Relaxed surfaces of RuGeOBa (P4/nmm)

Miller indices refer to the conventional cell with roughly a = 4.1 Å, c = 8.8 Å. A slab's termination, or an adsorbate's site, needn't be the most stable one. Unless it was free, the lattice is the bulk crystal's, which may come from another functional.

A (001) slab (4 Ba, 4 Ge, 4 O and 4 Ru atoms), relaxed in r2SCAN+rVV10:
16
Lattice="4.1958 0 0 0 4.1958 0 0 0 30.5935" pbc="T T F"
O 1.049 1.049 7.936
Ba 3.147 3.147 8.099
Ge 1.049 1.049 9.807
Ru 3.147 1.049 10.986
Ru 1.049 3.147 10.986
Ge 3.147 3.147 12.162
Ba 1.049 1.049 13.888
O 3.147 3.147 14.071
O 1.049 1.049 16.522
Ba 3.147 3.147 16.706
Ge 1.049 1.049 18.432
Ru 3.147 1.049 19.608
Ru 1.049 3.147 19.608
Ge 3.147 3.147 20.786
Ba 1.049 1.049 22.495
O 3.147 3.147 22.658

A (001) slab with Ba4O4 beyond the crystal's formula (8 Ba, 4 Ge, 8 O and 4 Ru atoms), relaxed in r2SCAN+rVV10:
24
Lattice="5.9337 0 0 0 5.9337 0 0 0 27.2389" pbc="T T F"
Ba 1.652 0.147 7.994
Ba 4.322 2.82 7.994
O 4.184 0.287 8.166
O 1.789 2.68 8.166
O 4.504 3.009 10.519
O 1.469 5.892 10.519
Ba 1.491 2.978 10.699
Ba 4.483 5.923 10.699
Ge 4.473 2.974 12.441
Ge 1.502 5.927 12.441
Ru 0.02 1.483 13.612
Ru 2.987 1.484 13.602
Ru 2.987 4.45 13.627
Ru 0.02 4.451 13.638
Ge 4.466 0.008 14.798
Ge 1.505 2.959 14.798
Ba 1.503 0.008 16.543
Ba 4.472 2.959 16.543
O 4.454 0.053 16.719
O 1.496 2.914 16.719
O 4.14 3.302 19.069
O 1.171 5.598 19.069
Ba 1.608 3.121 19.245
Ba 4.574 5.779 19.245
